Relaxed point defects in HgMoO4 (C2/c)

Each is one defect in a periodic cell, named by the atoms that it adds and removes. Nearby atoms may have rearranged, and its site needn't be the most stable one. Unless it was free, the lattice is the bulk crystal's, which may come from another functional.

Ag in place of one Hg atom (AgHg11Mo12O48, charge +1), loosely relaxed in r2SCAN:
72
Lattice="3.8426 0 -9.5323 5.6395 9.2029 0.0371 5.6395 -9.2029 0.0371" pbc="T T T"
Hg 12.302 -1.525 -9.444
O 8.146 -0.843 -9.384
O 10.481 3.625 -9.417
O 8.185 5.398 -9.426
O 8.165 -6.993 -9.344
O 10.522 -2.526 -9.319
O 4.932 0.537 -9.344
Mo 9.024 4.339 -8.368
Mo 9.037 -8.017 -8.278
Mo 8.988 -1.887 -8.311
O 7.116 1.134 -7.517
O 9.92 -6.947 -7.265
O 7.47 -2.493 -7.274
O 9.856 -0.826 -7.272
O 7.526 3.788 -7.322
O 9.898 5.359 -7.3
O 13.16 0.634 -7.151
Hg 11.329 -4.528 -7.139
Hg 5.685 -1.528 -7.1
Hg 11.355 1.574 -7.106
O 7.156 -5.279 -6.992
O 9.577 2.578 -7.002
O 9.526 -3.604 -6.95
O 3.927 -0.495 -6.892
O 7.153 7.073 -6.926
Mo 7.965 1.97 -6.164
Mo 8.024 -4.239 -5.927
Mo 8.029 8.086 -5.855
O 8.642 0.724 -5.235
O 6.487 2.545 -5.095
O 8.866 -5.316 -4.883
O 6.505 -3.607 -4.901
O 12.154 -0.449 -4.773
Hg 4.741 1.534 -4.75
O 8.857 6.983 -4.835
Hg 10.39 -1.508 -4.682
O 8.609 3.509 -4.651
Hg 10.373 4.57 -4.739
O 8.616 -2.53 -4.555
O 6.253 -0.822 -4.571
O 6.272 5.288 -4.626
O 2.993 0.523 -4.408
O 6.47 -6.867 -4.236
Mo 7.096 4.181 -3.606
Mo 7.097 -1.898 -3.528
Mo 7.153 -8.106 -3.302
O 5.556 3.562 -2.608
O 5.597 -2.532 -2.503
O 7.967 -0.857 -2.465
O 7.975 5.189 -2.534
O 11.182 0.484 -2.426
Hg 3.799 4.595 -2.396
Hg 3.794 -1.605 -2.319
Hg 9.403 1.486 -2.319
O 7.598 2.427 -2.276
O 5.268 -5.311 -2.188
O 7.653 -3.642 -2.182
O 1.958 -0.717 -2.176
O 5.194 0.812 -2.196
O 5.231 6.906 -2.159
O 2.359 1.939 -1.991
Mo 6.079 1.881 -1.185
Mo 6.136 -4.253 -1.146
Mo 6.101 7.932 -1.092
O 4.545 2.537 -0.159
O 6.981 -5.3 -0.076
O 4.603 -3.617 -0.134
O 6.947 0.856 -0.117
O 10.279 -0.558 -0.01
Ag 2.817 1.537 0.014
Hg 8.462 4.587 0.022
O 6.942 6.879 -0.03

Ag in place of one Hg atom (AgHg25Mo26O104, charge -1), relaxed in r2SCAN:
156
Lattice="1.9213 -12.2705 -4.7662 -1.797 9.2029 -9.5694 13.2003 0 -4.6919" pbc="T T T"
Mo 12.856 -1.893 -17.851
O 11.313 -2.54 -16.816
Hg 9.542 -1.534 -16.663
O 13.395 -3.618 -16.471
O 11.04 0.848 -16.502
Mo 11.872 -4.241 -15.464
Mo 6.227 -1.173 -15.477
Mo 11.899 1.899 -15.449
O 4.798 -0.526 -14.474
O 12.73 -5.291 -14.402
O 10.363 -3.608 -14.427
O 7.103 -2.236 -14.429
O 12.739 0.844 -14.383
O 10.387 2.539 -14.433
O 7.092 3.909 -14.443
Hg 8.575 -4.584 -14.288
Ag 2.93 -1.506 -14.315
Hg 8.616 1.546 -14.281
O 4.453 -3.913 -14.168
O 1.087 -2.535 -14.162
O 12.443 -2.529 -14.082
O 10.089 -0.831 -14.117
O 6.858 0.563 -14.125
O 10.076 5.295 -14.12
Mo 5.29 -4.963 -13.105
Mo 10.932 -1.893 -13.064
Mo 5.291 1.151 -13.14
Mo 10.929 4.242 -13.064
O 3.767 -5.59 -12.09
O 0.47 -0.835 -12.055
O 3.781 0.543 -12.084
O 6.156 2.203 -12.08
O 3.755 6.681 -12.087
O 6.125 8.356 -12.061
O 11.769 -6.969 -12.016
Hg 1.989 -4.583 -11.953
O 6.142 -3.907 -12.046
O 9.412 -2.526 -12.049
O 11.782 -0.84 -12.002
Hg 1.974 1.488 -11.956
O 9.409 3.609 -12.049
O 11.779 5.298 -12.007
Hg 13.264 -4.599 -11.865
Hg 7.62 -1.546 -11.929
Hg 7.617 4.587 -11.905
O 3.464 -2.235 -11.795
O 5.845 -0.554 -11.753
O 0.212 2.522 -11.782
O 3.471 3.902 -11.784
O 5.836 5.583 -11.752
O 5.841 -6.684 -11.738
O 9.117 -5.301 -11.743
O 11.485 -3.613 -11.698
O 9.127 0.828 -11.735
O 11.486 2.525 -11.698
O 9.098 6.958 -11.737
Mo 4.32 -7.311 -10.724
Mo 9.965 -4.243 -10.687
Mo 4.316 -1.18 -10.748
Mo 9.969 1.89 -10.681
Mo 4.323 4.956 -10.727
O 8.442 -9.74 -9.677
O 5.17 -8.366 -9.668
O 2.805 -6.679 -9.704
O 8.446 -3.614 -9.671
O 5.171 -2.235 -9.684
O 2.806 -0.544 -9.712
O 8.444 2.522 -9.673
O 5.176 3.897 -9.675
O 2.812 5.586 -9.702
O -0.461 6.985 -9.691
O 14.079 -6.673 -9.632
O 10.817 -5.296 -9.628
Hg 1.019 -1.53 -9.574
O 10.818 0.838 -9.62
Hg 1.026 4.61 -9.553
Hg 1.023 -7.67 -9.547
Hg 12.311 -7.687 -9.471
Hg 6.661 -4.6 -9.521
Hg 12.305 -1.533 -9.454
Hg 6.659 1.533 -9.538
O 8.156 -6.978 -9.357
O 4.88 -5.591 -9.362
O 2.514 -3.904 -9.399
O 8.147 -0.837 -9.374
O 4.881 0.542 -9.36
O 2.512 2.228 -9.405
O -0.748 3.62 -9.392
O 8.146 5.297 -9.365
O 4.887 6.67 -9.358
O 13.776 -10.032 -9.328
O 10.523 -8.662 -9.33
O 10.52 -2.523 -9.32
O 10.517 3.615 -9.322
Mo 9.014 -8.028 -8.294
Mo 3.364 -4.959 -8.343
Mo 8.996 -1.89 -8.313
Mo 3.364 1.172 -8.348
Mo 8.999 4.244 -8.306
O 4.217 -10.027 -7.281
O 7.489 -8.651 -7.288
O 9.867 -6.958 -7.254
O 1.844 -5.586 -7.329
O 4.214 -3.901 -7.287
O 7.478 -2.524 -7.296
O 9.838 -0.828 -7.259
O 1.846 0.542 -7.327
O 4.211 2.23 -7.29
O 7.478 3.614 -7.295
O 13.128 -5.583 -7.242
Hg 0.068 1.533 -7.155
Hg 5.697 -7.684 -7.115
Hg 11.348 -4.585 -7.088
Hg 5.696 -1.532 -7.148
Hg 11.343 1.547 -7.064
Hg 5.699 4.599 -7.127
O 7.21 -11.433 -7.012
O 1.543 -8.361 -7.021
O 3.918 -6.679 -6.976
O 7.186 -5.298 -6.987
O 1.552 -2.229 -7.013
O 3.918 -0.543 -6.977
O 7.182 0.841 -6.991
O 1.548 3.902 -7.014
O 9.569 -9.73 -6.942
O 9.556 -3.608 -6.944
O 12.811 -2.198 -6.909
O 9.551 2.527 -6.944
Mo 2.396 -7.308 -5.961
Mo 2.4 -1.171 -5.954
Mo 8.035 -4.241 -5.929
Mo 8.031 1.894 -5.928
O 3.237 -8.361 -4.902
O 6.512 -3.619 -4.91
O 3.252 -2.227 -4.897
O 12.106 -0.561 -4.866
O 0.882 -0.542 -4.942
O 8.875 0.832 -4.875
Hg 4.738 -4.609 -4.748
Hg 10.349 -1.544 -4.712
Hg 4.745 1.531 -4.728
O 6.232 -6.977 -4.61
O 2.954 -5.588 -4.597
O 0.589 -3.899 -4.627
O 8.576 -2.537 -4.562
O 6.224 -0.844 -4.61
O 2.956 0.547 -4.594
O 0.585 2.232 -4.622
Mo 1.442 -4.956 -3.574
Mo 1.446 1.182 -3.557
Mo 7.064 -1.899 -3.544
O 2.293 -3.902 -2.517
O -0.081 0.558 -2.547
Hg 3.792 -1.481 -2.343
O 1.984 -0.537 -2.22
Mo 0.476 -1.143 -1.159

Ag in place of one Hg atom (AgHg25Mo26O104, atomic moments summing to 0.9 μB), relaxed in r2SCAN:
156
Lattice="1.9213 -12.2705 -4.7662 -1.797 9.2029 -9.5694 13.2003 0 -4.6919" pbc="T T T"
Mo 12.87 -1.895 -17.847
O 11.336 -2.512 -16.81
Hg 9.543 -1.534 -16.663
O 13.41 -3.603 -16.457
O 11.041 0.834 -16.497
Mo 11.876 -4.232 -15.453
Mo 6.216 -1.172 -15.479
Mo 11.89 1.89 -15.442
O 4.737 -0.523 -14.466
O 12.728 -5.288 -14.395
O 10.36 -3.603 -14.431
O 7.079 -2.226 -14.423
O 12.744 0.837 -14.385
O 10.38 2.524 -14.42
O 7.094 3.91 -14.447
Hg 8.576 -4.588 -14.286
Ag 2.942 -1.532 -14.317
Hg 8.601 1.534 -14.286
O 4.42 -3.909 -14.173
O 1.148 -2.543 -14.168
O 12.438 -2.523 -14.073
O 10.077 -0.829 -14.116
O 6.819 0.562 -14.142
O 10.074 5.292 -14.113
Mo 5.273 -4.963 -13.119
Mo 10.923 -1.887 -13.057
Mo 5.302 1.218 -13.14
Mo 10.934 4.243 -13.06
O 3.762 -5.595 -12.092
O 6.127 -3.907 -12.065
O 3.427 -2.05 -12.082
O 0.517 -0.83 -12.096
O 3.798 0.647 -12.085
O 6.18 2.26 -12.087
O 3.773 6.672 -12.092
O 6.126 8.369 -12.063
O 11.77 -6.97 -12.01
O 9.4 -2.521 -12.048
O 11.771 -0.833 -11.998
Hg 1.979 1.561 -11.951
O 9.42 3.604 -12.043
O 11.78 5.302 -12.002
Hg 7.627 -7.667 -11.897
Hg 1.978 -4.609 -11.943
Hg 13.259 -4.603 -11.859
Hg 7.615 -1.527 -11.912
Hg 7.636 4.599 -11.901
O 5.845 -0.505 -11.751
O 0.194 2.531 -11.776
O 3.483 3.908 -11.785
O 5.84 -6.685 -11.736
O 9.116 -5.3 -11.747
O 11.48 -3.61 -11.7
O 9.129 0.832 -11.735
O 11.504 2.529 -11.68
O 5.852 5.591 -11.749
O 9.11 6.978 -11.744
Mo 4.268 -1.141 -10.848
Mo 4.329 -7.315 -10.715
Mo 9.964 -4.243 -10.688
Mo 9.969 1.893 -10.677
Mo 4.341 4.958 -10.727
O 5.029 -2.305 -9.852
O 2.783 -0.534 -9.777
O 8.448 -9.746 -9.683
O 5.173 -8.371 -9.653
O 2.806 -6.678 -9.704
O 8.443 -3.612 -9.674
O 8.443 2.516 -9.668
O 5.188 3.897 -9.673
O 2.814 5.584 -9.708
O -0.494 6.923 -9.668
O 14.085 -6.677 -9.623
O 10.81 -5.298 -9.627
Hg 1.011 -1.53 -9.58
O 10.824 0.841 -9.618
Hg 1.022 -7.662 -9.539
Hg 12.31 -7.682 -9.471
Hg 6.664 -4.608 -9.526
Hg 12.305 -1.509 -9.451
Hg 6.66 1.509 -9.54
Hg 1.033 4.597 -9.549
O 8.159 -6.981 -9.361
O 4.88 -5.593 -9.36
O 2.513 -3.899 -9.411
O 8.143 -0.84 -9.373
O 4.887 0.49 -9.372
O 2.539 2.22 -9.401
O -0.749 3.611 -9.387
O 8.154 5.299 -9.364
O 4.88 6.677 -9.367
O 13.804 -10.044 -9.334
O 10.526 -8.666 -9.324
O 10.522 -2.516 -9.322
O 10.521 3.613 -9.317
Mo 9.009 -8.037 -8.303
Mo 3.357 -4.955 -8.349
Mo 8.997 -1.892 -8.314
Mo 3.384 1.157 -8.349
Mo 9.001 4.244 -8.303
O 7.476 -8.666 -7.299
O 1.845 -5.585 -7.327
O 4.208 -3.894 -7.294
O 7.462 -2.528 -7.311
O 9.837 -0.831 -7.255
O 1.857 0.558 -7.316
O 4.244 2.208 -7.301
O 7.485 3.611 -7.291
O 9.855 -6.977 -7.246
O 13.112 -5.591 -7.242
Hg 5.686 -1.545 -7.152
Hg 5.707 -7.66 -7.121
Hg 11.329 -4.599 -7.09
Hg 0.08 1.545 -7.147
Hg 11.349 1.528 -7.078
O 7.165 -11.439 -6.968
O 4.256 -10.218 -6.985
O 1.557 -8.363 -6.999
O 3.923 -6.675 -6.971
O 7.186 -5.303 -6.989
O 1.522 -2.207 -6.999
O 3.909 -0.558 -6.984
O 7.194 0.834 -6.993
O 1.556 3.896 -7.004
O 9.548 -9.758 -6.946
O 9.545 -3.604 -6.948
O 12.787 -2.261 -6.903
O 9.564 2.522 -6.943
Mo 2.411 -7.307 -5.945
Mo 8.031 -4.243 -5.931
Mo 2.382 -1.156 -5.95
Mo 8.041 1.888 -5.932
O 3.264 -8.363 -4.891
O 6.513 -3.612 -4.912
O 3.226 -2.22 -4.898
O 0.878 -0.49 -4.927
O 8.887 0.829 -4.875
O 12.145 -0.562 -4.848
Hg 4.731 -4.597 -4.749
Hg 10.362 -1.534 -4.704
Hg 4.753 1.531 -4.718
O 6.26 -6.921 -4.629
O 2.951 -5.584 -4.59
O 0.577 -3.896 -4.625
O 8.584 -2.524 -4.572
O 6.219 -0.838 -4.606
O 2.98 0.535 -4.521
O 0.732 2.305 -4.448
Mo 1.424 -4.958 -3.571
Mo 7.073 -1.891 -3.549
Mo 1.495 1.142 -3.451
O 2.283 -3.908 -2.514
O -0.082 0.505 -2.547
Hg 3.785 -1.56 -2.347
O 1.966 -0.646 -2.213
Mo 0.462 -1.217 -1.158
